Relaxed surfaces of NiCaLiW6La6Ba6O36 (P1)

Miller indices refer to the conventional cell with roughly a = 9.9 Å, b = 9.9 Å, c = 9.6 Å, alpha = 99.9°, beta = 99.9°, gamma = 119.7°. A slab's termination, or an adsorbate's site, needn't be the most stable one. Unless it was free, the lattice is the bulk crystal's, which may come from another functional.

A (001) slab (6 Ba, 1 Ca, 6 La, 1 Li, 1 Ni, 36 O and 6 W atoms, net moment 1 μB), relaxed in r2SCAN+rVV10+U with the first 27 atoms held:
57
Lattice="9.8796 0 0 -4.9026 8.597 0 0 0 23.2544" pbc="T T F"
La 6.509 5.673 9.337
O 4.46 6.877 9.344
La 6.621 0.081 9.35
O 1.581 0.392 9.392
O 4.243 1.084 9.398
O 8.748 1.199 9.394
La 1.751 2.809 9.353
O 6.816 3.151 9.396
O -0.517 3.814 9.42
O 3.76 4.284 9.397
O 1.911 6.22 9.39
O -1.383 7.158 9.463
Ca 0.023 5.736 10.431
Ni 4.974 8.593 10.435
Li 4.928 2.873 10.474
O 6.238 1.467 11.471
O 0.592 1.721 11.528
O 1.356 4.324 11.481
O 5.526 4.683 11.494
O -1.875 5.305 11.492
La 3.387 5.759 11.549
O -3.792 7.364 11.498
O 0.627 7.6 11.508
O 3.378 8.245 11.481
La 3.198 0.075 11.56
O 3.173 2.468 11.553
La 8.258 2.791 11.551
Ba 0.09 5.686 6.783
Ba 9.875 0.001 7.043
O 2.759 7.188 7.127
O -0.031 2.589 7.192
Ba 4.922 2.82 7.154
O -2.137 4.38 7.206
O 4.923 5.401 7.233
O -2.659 7.291 7.232
O -0.033 8.236 7.237
O 2.68 1.449 7.268
O 7.25 1.571 7.291
O 2.257 4.459 7.268
W -1.605 2.887 8.079
W 3.321 5.727 8.079
W -1.609 8.519 8.093
W 6.552 0.071 12.812
W 1.666 2.892 12.819
W 6.608 5.686 12.815
O -2.211 7.011 13.542
O 7.648 1.298 13.63
O 0.026 3.232 13.588
O 2.285 7.108 13.557
O 2.212 1.385 13.719
O 2.644 4.136 13.745
O 5.008 6.002 13.662
O 5.052 0.309 13.782
O 7.138 4.263 13.782
Ba 4.981 8.583 13.82
Ba 4.897 2.914 13.861
Ba 0.073 5.771 13.972

A (001) slab (6 Ba, 1 Ca, 6 La, 1 Li, 1 Ni, 36 O and 6 W atoms, net moment 1 μB), relaxed in r2SCAN+rVV10+U with the first 15 atoms held:
57
Lattice="9.8796 0 0 -4.9026 8.597 0 0 0 23.2544" pbc="T T F"
Ba 0.09 5.686 6.783
Ba 9.875 0.001 7.042
O 2.759 7.188 7.127
O -0.031 2.589 7.192
Ba 4.922 2.82 7.153
O -2.137 4.38 7.205
O 4.923 5.401 7.232
O -2.659 7.291 7.231
O -0.033 8.236 7.236
O 2.68 1.449 7.268
O 7.25 1.571 7.29
O 2.257 4.459 7.268
W -1.605 2.887 8.079
W 3.321 5.727 8.078
W -1.609 8.519 8.092
La 6.606 0.078 9.344
La 1.748 2.819 9.345
La 6.516 5.667 9.32
O 4.463 6.877 9.321
O 1.575 0.403 9.374
O 4.28 1.085 9.382
O 8.754 1.18 9.378
O 6.798 3.18 9.38
O -0.501 3.821 9.414
O 3.763 4.253 9.388
O 1.891 6.246 9.373
O -1.397 7.138 9.462
Ni 9.876 0 10.421
Ca 0.021 5.738 10.441
Li 4.923 2.873 10.495
O 6.194 1.49 11.515
O 0.59 1.727 11.523
O 1.399 4.371 11.5
O -1.862 5.236 11.52
O -3.817 7.39 11.475
O 0.563 7.608 11.541
O 3.368 8.248 11.461
La 3.189 0.086 11.56
O 3.208 2.486 11.603
La 8.253 2.774 11.561
O 5.532 4.629 11.552
La 3.404 5.77 11.551
W 6.539 0.072 12.823
W 1.67 2.907 12.827
W 6.614 5.663 12.832
O -2.209 7.024 13.498
O 2.289 7.098 13.532
O 7.656 1.291 13.629
O 0.011 3.248 13.559
O 2.194 1.391 13.725
O 5.012 6.019 13.66
O 5.075 0.298 13.843
O 2.622 4.129 13.799
Ba -4.896 8.584 13.81
Ba 4.889 2.908 13.871
O 7.137 4.294 13.862
Ba 0.074 5.779 13.979

A (001) slab (6 Ba, 1 Ca, 6 La, 1 Li, 1 Ni, 36 O and 6 W atoms, net moment 1 μB), relaxed in r2SCAN+rVV10+U with the first 15 atoms held:
57
Lattice="9.8796 0 0 -4.9026 8.597 0 0 0 23.2544" pbc="T T F"
Ba 0.073 5.771 6.783
Ba 4.897 2.914 6.894
Ba 4.981 8.583 6.935
O 5.052 0.309 6.973
O 2.212 1.385 7.036
O 2.644 4.136 7.011
O 7.138 4.263 6.973
O 7.648 1.298 7.125
O 5.008 6.002 7.093
O 0.026 3.232 7.167
O -2.211 7.011 7.213
O 2.285 7.108 7.198
W 6.552 0.071 7.944
W 1.666 2.892 7.936
W 6.608 5.686 7.941
La 3.211 0.079 9.183
O 0.576 1.723 9.218
O 3.2 2.471 9.173
La 8.248 2.801 9.182
O 5.525 4.651 9.231
O -1.856 5.266 9.247
La 3.391 5.754 9.21
O 0.594 7.596 9.234
O 6.214 1.49 9.261
O 1.379 4.361 9.266
O -3.809 7.392 9.263
O 3.375 8.234 9.282
Ni 9.876 0 10.327
Li 4.924 2.876 10.267
Ca 0.027 5.74 10.339
O -0.499 3.807 11.33
O -1.421 7.146 11.264
La 6.608 0.089 11.406
O 1.567 0.405 11.381
O 4.282 1.084 11.371
O 8.757 1.174 11.37
La 1.763 2.815 11.41
O 6.797 3.186 11.383
O 3.76 4.263 11.354
La 6.507 5.662 11.442
O 1.878 6.257 11.441
O 4.452 6.89 11.463
W -1.592 2.894 12.671
W 3.336 5.721 12.7
W -1.613 8.5 12.651
O 2.691 1.425 13.489
O 7.268 1.564 13.452
O 2.278 4.422 13.479
O 4.946 5.358 13.515
O -2.661 7.279 13.52
O -0.028 8.199 13.49
O -0.021 2.593 13.564
Ba 4.924 2.795 13.596
O -2.106 4.383 13.556
Ba -0.003 0.01 13.722
O 2.792 7.121 13.737
Ba 0.136 5.669 13.998

A (001) slab with H added as an adsorbate (6 Ba, 1 Ca, 1 H, 6 La, 1 Li, 1 Ni, 36 O and 6 W atoms, net moment 2 μB), relaxed in r2SCAN+rVV10+U with the first 15 atoms held:
58
Lattice="9.8796 0 0 -4.9026 8.597 0 0 0 23.2544" pbc="T T F"
Ba 0.073 5.771 6.783
Ba 4.897 2.914 6.894
Ba 4.981 8.583 6.935
O 5.052 0.309 6.973
O 2.212 1.385 7.036
O 2.644 4.136 7.011
O 7.138 4.263 6.973
O 7.648 1.298 7.125
O 5.008 6.002 7.093
O 0.026 3.232 7.167
O -2.211 7.011 7.213
O 2.285 7.108 7.198
W 6.552 0.071 7.944
W 1.666 2.892 7.936
W 6.608 5.686 7.941
La 8.229 2.791 9.086
La 3.204 0.049 9.188
O 6.176 1.547 9.226
O 0.557 1.717 9.207
O 3.185 2.47 9.175
O 5.514 4.616 9.207
La 3.403 5.819 9.198
O 0.52 7.619 9.227
O 1.372 4.355 9.274
O -1.83 5.214 9.255
O -3.77 7.255 9.282
O 3.214 8.295 9.309
Li 4.942 2.908 10.23
Ni -0.017 0.057 10.357
Ca 0.021 5.74 10.361
O 1.744 0.427 11.342
La 1.89 2.848 11.3
O 3.783 4.366 11.345
O 1.925 6.347 11.338
La 6.561 0.146 11.385
O 4.31 1.198 11.394
O 6.802 3.245 11.37
La 6.458 5.793 11.445
O -1.334 7.122 11.439
O 8.742 1.395 11.481
O 4.445 7.029 11.558
O -0.29 3.91 11.67
W -1.694 2.978 12.61
W 3.207 0.05 12.678
W 3.251 5.784 12.698
O -2.219 4.523 13.441
O 2.141 4.49 13.42
O 2.623 1.603 13.503
O -0.084 8.415 13.537
O 7.294 1.726 13.614
O 4.829 5.438 13.574
O -2.715 7.451 13.612
Ba 4.904 2.862 13.684
O 2.659 7.201 13.693
Ba 9.743 0.043 13.796
H 0.723 3.028 13.914
Ba -0.05 5.871 13.9
O -0.175 2.676 14.031

A (001) slab with H added as an adsorbate (6 Ba, 1 Ca, 1 H, 6 La, 1 Li, 1 Ni, 36 O and 6 W atoms, net moment 2 μB), relaxed in r2SCAN+rVV10+U with the first 15 atoms held:
58
Lattice="9.8796 0 0 -4.9026 8.597 0 0 0 23.2544" pbc="T T F"
Ba 0.09 5.686 6.783
Ba 9.875 0.001 7.042
O 2.759 7.188 7.127
O -0.031 2.589 7.192
Ba 4.922 2.82 7.153
O -2.137 4.38 7.205
O 4.923 5.401 7.232
O -2.659 7.291 7.231
O -0.033 8.236 7.236
O 2.68 1.449 7.268
O 7.25 1.571 7.29
O 2.257 4.459 7.268
W -1.605 2.887 8.079
W 3.321 5.727 8.078
W -1.609 8.519 8.092
La 6.622 0.08 9.336
La 1.73 2.788 9.251
La 6.537 5.681 9.305
O 4.479 6.899 9.316
O 1.73 0.415 9.432
O 4.361 1.099 9.361
O 8.714 1.305 9.385
O 6.773 3.216 9.371
O -0.46 3.861 9.374
O 3.716 4.248 9.395
O 1.919 6.23 9.408
O -1.322 7.122 9.439
Li 4.959 2.868 10.473
Ca 0.052 5.726 10.474
Ni 4.976 8.593 10.467
O -1.916 5.222 11.359
O 3.201 8.202 11.431
La 3.264 0.005 11.549
La 8.159 2.791 11.451
O 5.48 4.597 11.543
La 3.428 5.777 11.538
O 6.138 1.491 11.591
O 3.155 2.515 11.576
O -3.766 7.269 11.599
O 0.485 1.749 11.676
O 0.542 7.548 11.682
O 1.254 4.379 11.762
W 6.646 0.037 12.849
W 1.759 2.779 12.805
W -3.195 5.641 12.779
O -2.062 6.882 13.534
O 2.27 1.201 13.613
O 7.831 1.27 13.592
O 7.296 4.138 13.633
O 2.405 7.072 13.61
O 5.141 5.855 13.765
Ba 5.004 2.902 13.894
O 2.6 3.924 13.943
Ba 5.062 8.431 13.885
O 5.253 0.307 13.971
H -0.748 2.62 14.01
O 0.122 3.058 14.045
Ba 0.232 5.732 14.043

A (001) slab with H added as an adsorbate (6 Ba, 1 Ca, 1 H, 6 La, 1 Li, 1 Ni, 36 O and 6 W atoms, net moment 2 μB), relaxed in r2SCAN+rVV10+U with the first 15 atoms held:
58
Lattice="9.8796 0 0 -4.9026 8.597 0 0 0 23.2544" pbc="T T F"
Ba 0.073 5.771 6.783
Ba 4.897 2.914 6.894
Ba 4.981 8.583 6.935
O 5.052 0.309 6.973
O 2.212 1.385 7.036
O 2.644 4.136 7.011
O 7.138 4.263 6.973
O 7.648 1.298 7.125
O 5.008 6.002 7.093
O 0.026 3.232 7.167
O -2.211 7.011 7.213
O 2.285 7.108 7.198
W 6.552 0.071 7.944
W 1.666 2.892 7.936
W 6.608 5.686 7.941
La 3.182 0.057 9.106
O 6.166 1.516 9.241
O 0.581 1.691 9.221
O 3.168 2.442 9.197
La 8.238 2.784 9.192
O 5.501 4.592 9.187
La 3.377 5.797 9.186
O 0.494 7.605 9.224
O 1.388 4.365 9.273
O -1.853 5.238 9.256
O -3.751 7.262 9.264
O 3.214 8.264 9.307
Li 4.949 2.887 10.236
Ni 0.02 0.017 10.354
Ca 0.007 5.76 10.368
O -0.455 3.791 11.293
O 3.804 4.316 11.339
La 6.442 5.58 11.307
La 6.684 0.131 11.417
O 4.307 1.131 11.401
La 1.779 2.869 11.397
O 6.776 3.175 11.391
O 4.424 6.949 11.436
O 1.734 0.397 11.478
O 8.744 1.283 11.507
O 1.861 6.266 11.49
O -1.454 6.993 11.565
W 3.378 0.022 12.601
W -1.573 2.939 12.683
W 3.385 5.79 12.696
O -2.082 4.553 13.42
O 0.088 8.27 13.406
O 2.391 4.452 13.499
O 5.028 5.457 13.488
O 7.273 1.718 13.595
O -0.01 2.723 13.618
O 2.76 1.374 13.665
Ba 4.95 2.884 13.683
O 2.856 7.187 13.742
Ba 0.039 0.116 13.77
Ba 0.207 5.746 13.938
H -2.663 6.446 13.859
O -2.551 7.404 13.961

A (001) slab with H added as an adsorbate (6 Ba, 1 Ca, 1 H, 6 La, 1 Li, 1 Ni, 36 O and 6 W atoms), relaxed in r2SCAN+rVV10+U with the first 15 atoms held:
58
Lattice="9.8796 0 0 -4.9026 8.597 0 0 0 23.2544" pbc="T T F"
Ba 0.073 5.771 6.783
Ba 4.897 2.914 6.894
Ba 4.981 8.583 6.935
O 5.052 0.309 6.973
O 2.212 1.385 7.036
O 2.644 4.136 7.011
O 7.138 4.263 6.973
O 7.648 1.298 7.125
O 5.008 6.002 7.093
O 0.026 3.232 7.167
O -2.211 7.011 7.213
O 2.285 7.108 7.198
W 6.552 0.071 7.944
W 1.666 2.892 7.936
W 6.608 5.686 7.941
La 8.256 2.787 9.093
La 3.205 0.043 9.197
O 3.232 2.462 9.162
O 1.426 4.423 9.243
O 5.518 4.621 9.224
La 3.4 5.79 9.227
O 0.563 7.596 9.232
O 6.222 1.486 9.262
O 0.604 1.917 9.252
O -1.853 5.232 9.26
O -3.837 7.306 9.288
O 3.332 8.247 9.333
Li 4.909 2.87 10.257
Ni 4.969 8.588 10.332
Ca 0.032 5.706 10.352
O 1.633 0.356 11.282
La 1.853 2.793 11.29
O 6.821 3.155 11.316
La 6.602 0.032 11.389
O 4.265 1.06 11.375
O 8.801 1.243 11.432
La 6.458 5.7 11.441
O 1.895 6.256 11.392
O -1.372 7.069 11.384
O 3.819 4.176 11.486
O -0.375 3.825 11.564
O 4.411 6.742 11.676
W 8.175 2.874 12.564
W -1.731 8.548 12.645
W 3.237 5.64 12.806
O 2.008 4.355 13.394
O 2.544 1.486 13.46
O 7.269 1.555 13.484
O -2.258 4.363 13.456
O -2.79 7.312 13.503
O -0.187 8.325 13.594
Ba 4.878 2.717 13.692
O 4.687 5.256 13.839
O 2.598 7.067 13.765
Ba 4.811 8.536 13.764
H 0.706 2.952 13.863
Ba -0.072 5.777 13.908
O -0.191 2.584 13.956

A (001) slab with H added as an adsorbate (6 Ba, 1 Ca, 1 H, 6 La, 1 Li, 1 Ni, 36 O and 6 W atoms, net moment 2 μB), relaxed in r2SCAN+rVV10+U with the first 15 atoms held:
58
Lattice="9.8796 0 0 -4.9026 8.597 0 0 0 23.2544" pbc="T T F"
Ba 0.073 5.771 6.783
Ba 4.897 2.914 6.894
Ba 4.981 8.583 6.935
O 5.052 0.309 6.973
O 2.212 1.385 7.036
O 2.644 4.136 7.011
O 7.138 4.263 6.973
O 7.648 1.298 7.125
O 5.008 6.002 7.093
O 0.026 3.232 7.167
O -2.211 7.011 7.213
O 2.285 7.108 7.198
W 6.552 0.071 7.944
W 1.666 2.892 7.936
W 6.608 5.686 7.941
La 8.223 2.789 9.082
La 3.212 0.049 9.185
O 6.168 1.55 9.221
O 0.551 1.716 9.203
O 3.183 2.468 9.184
O 5.51 4.623 9.211
La 3.404 5.823 9.196
O 0.52 7.615 9.222
O 1.372 4.35 9.273
O -1.831 5.215 9.258
O -3.765 7.257 9.275
O 3.21 8.301 9.314
Li 4.95 2.896 10.236
Ni -0.006 0.051 10.352
Ca 0.024 5.735 10.357
O 1.776 0.426 11.307
La 1.873 2.84 11.301
O 6.822 3.248 11.346
O 1.955 6.318 11.287
La 6.579 0.121 11.401
O 4.342 1.177 11.416
O 3.798 4.341 11.387
La 6.467 5.801 11.444
O 8.768 1.396 11.492
O 4.463 7.02 11.543
O -1.297 7.112 11.475
O -0.297 3.924 11.685
W 8.178 2.967 12.603
W 3.214 0.058 12.687
W 3.237 5.774 12.694
O 2.117 4.513 13.434
O 2.599 1.617 13.484
O -2.255 4.498 13.453
O 7.267 1.71 13.585
O 4.793 5.476 13.615
O 2.618 7.239 13.611
O -2.741 7.456 13.588
O -0.119 8.43 13.606
Ba 4.904 2.874 13.69
Ba 9.73 0.025 13.798
H 0.71 2.991 13.927
Ba -0.094 5.86 13.902
O -0.197 2.669 14.042

A (001) slab with H added as an adsorbate (6 Ba, 1 Ca, 1 H, 6 La, 1 Li, 1 Ni, 36 O and 6 W atoms, net moment 2 μB), relaxed in r2SCAN+rVV10+U with the first 15 atoms held:
58
Lattice="9.8796 0 0 -4.9026 8.597 0 0 0 23.2544" pbc="T T F"
Ba 0.073 5.771 6.783
Ba 4.897 2.914 6.894
Ba 4.981 8.583 6.935
O 5.052 0.309 6.973
O 2.212 1.385 7.036
O 2.644 4.136 7.011
O 7.138 4.263 6.973
O 7.648 1.298 7.125
O 5.008 6.002 7.093
O 0.026 3.232 7.167
O -2.211 7.011 7.213
O 2.285 7.108 7.198
W 6.552 0.071 7.944
W 1.666 2.892 7.936
W 6.608 5.686 7.941
La 3.399 5.803 9.093
La 3.173 0.058 9.195
O 6.144 1.551 9.208
O 0.567 1.702 9.22
O 3.149 2.469 9.207
La 8.224 2.808 9.183
O 5.481 4.615 9.201
O 0.531 7.615 9.224
O 1.381 4.384 9.276
O -1.857 5.224 9.261
O -3.786 7.247 9.278
O 3.203 8.251 9.291
Li 4.932 2.886 10.235
Ni 9.847 -0.001 10.353
Ca 0.032 5.763 10.358
La 6.532 0.225 11.303
O 8.687 1.378 11.343
O -1.432 7.164 11.255
O 4.273 1.155 11.415
La 1.683 2.754 11.431
O 6.734 3.213 11.383
O 3.736 4.339 11.354
La 6.527 5.677 11.407
O 1.642 0.416 11.492
O -0.491 3.941 11.52
O 4.377 6.954 11.528
O 1.782 6.406 11.634
W 3.275 5.658 12.605
W 8.233 2.803 12.695
W -1.603 8.53 12.679
O 2.197 4.401 13.412
O 0.033 8.151 13.434
O 7.169 1.487 13.465
O -2.594 7.245 13.547
O 2.763 1.406 13.63
O -2.277 4.277 13.594
O 4.775 5.482 13.637
O -0.119 2.506 13.655
Ba 4.946 2.853 13.684
Ba 5.019 8.506 13.786
Ba -0.055 5.568 13.914
H 1.986 7.704 13.906
O 2.748 7.114 14.019

A (001) slab (6 Ba, 1 Ca, 6 La, 1 Li, 1 Ni, 36 O and 6 W atoms, net moment 1 μB), relaxed in r2SCAN+rVV10+U with the first 15 atoms held:
57
Lattice="9.8796 0 0 -4.9026 8.597 0 0 0 23.2544" pbc="T T F"
Ba 0.073 5.771 6.783
Ba 4.897 2.914 6.894
Ba 4.981 8.583 6.935
O 5.052 0.309 6.973
O 2.212 1.385 7.036
O 2.644 4.136 7.011
O 7.138 4.263 6.973
O 7.648 1.298 7.125
O 5.008 6.002 7.093
O 0.026 3.232 7.167
O -2.211 7.011 7.213
O 2.285 7.108 7.198
W 6.552 0.071 7.944
W 1.666 2.892 7.936
W 6.608 5.686 7.941
La 8.227 2.783 9.055
La 3.196 0.061 9.2
O 6.166 1.565 9.203
O 0.549 1.715 9.204
O 3.174 2.487 9.184
O 5.518 4.628 9.217
La 3.392 5.823 9.203
O 0.524 7.627 9.234
O 1.362 4.366 9.269
O -1.831 5.197 9.26
O -3.766 7.271 9.266
O 3.207 8.31 9.308
Li 4.961 2.89 10.24
Ni -0.012 0.071 10.354
Ca 0.017 5.746 10.367
O 1.935 6.343 11.319
La 6.547 0.147 11.369
O 1.721 0.451 11.387
O 4.309 1.191 11.352
La 1.927 2.868 11.354
O 6.72 3.155 11.419
O 3.821 4.39 11.373
La 6.433 5.779 11.415
O -1.367 7.145 11.403
O 8.713 1.422 11.494
O 4.456 7.056 11.523
O -0.249 3.918 11.702
W -1.682 3 12.587
W 3.249 0.05 12.674
W 3.262 5.839 12.704
O -2.24 4.605 13.311
O 2.18 4.558 13.443
O 2.699 1.625 13.486
O -0.013 8.401 13.47
O 4.842 5.519 13.588
O 2.685 7.299 13.636
Ba 4.932 2.929 13.684
O -2.641 7.488 13.673
Ba 9.814 0.074 13.764
O 7.391 1.835 13.787
Ba -0.051 5.82 13.931
O -0.303 2.731 14.01
